Relaxed point defects in Ti8N5 (P-4m2)

Each is one defect in a periodic cell, named by the atoms that it adds and removes. Nearby atoms may have rearranged, and its site needn't be the most stable one. Unless it was free, the lattice is the bulk crystal's, which may come from another functional.

One N vacancy (N24Ti40), relaxed in r2SCAN:
64
Lattice="4.1811 -8.3621 0 8.3621 4.1811 0 0 4.1811 8.5792" pbc="T T T"
N 4.196 -8.344 0.001
N 8.347 -4.2 -0.001
N 10.455 -2.089 0.013
N 8.362 0 0.001
N 6.269 2.087 0.013
Ti 4.124 -6.275 0.142
Ti 4.179 -2.09 0.123
Ti 8.365 -2.104 0.125
Ti 4.237 2.093 0.142
Ti 8.361 2.104 0.133
N 4.198 -6.272 2.146
Ti 4.255 -4.192 2.052
Ti 8.292 -4.19 2.05
N 4.179 -2.092 2.124
N 8.371 -2.093 2.126
Ti 4.106 0.01 2.052
Ti 8.364 0 2.057
N 4.166 2.091 2.144
N 8.354 2.093 2.133
Ti 8.433 4.191 2.054
Ti 2.088 -2.126 2.204
Ti 6.271 -2.054 2.199
Ti 10.469 -2.103 2.21
Ti 6.258 2.105 2.207
Ti 2.091 2.086 2.308
Ti 8.376 -2.089 4.148
Ti 4.18 -6.278 4.18
Ti 4.166 -2.092 4.151
Ti 4.189 2.093 4.173
Ti 8.356 2.094 4.154
N 6.268 -2.082 4.254
N 10.46 -2.093 4.289
N 2.096 2.088 4.325
N 6.269 2.098 4.289
N 10.447 2.077 4.29
Ti 6.27 -4.176 4.406
Ti 2.09 -0.017 4.43
Ti 6.274 0.015 4.398
Ti 10.449 -0.007 4.42
Ti 6.272 4.182 4.429
Ti 6.275 -2.085 6.269
N 6.27 -4.163 6.439
Ti 10.485 -2.09 6.376
N 6.272 -0.012 6.43
N 10.453 -0.002 6.447
Ti 2.098 2.102 6.372
Ti 6.269 2.08 6.371
Ti 10.412 2.085 6.375
N 6.269 4.175 6.446
Ti 4.191 -4.103 6.527
Ti 4.191 -0.077 6.526
Ti 8.353 -0.074 6.523
N 2.095 0.004 6.452
Ti 8.364 4.181 6.522
Ti 4.169 4.252 6.527
Ti 6.27 0.058 8.434
Ti 2.093 4.124 8.44
Ti 6.258 4.18 8.447
Ti 2.104 -0.001 8.453
Ti 10.452 0 8.45
N 4.2 -0.015 8.578
N 2.087 2.093 8.573
N 6.274 2.087 8.559
N 4.163 4.196 8.578
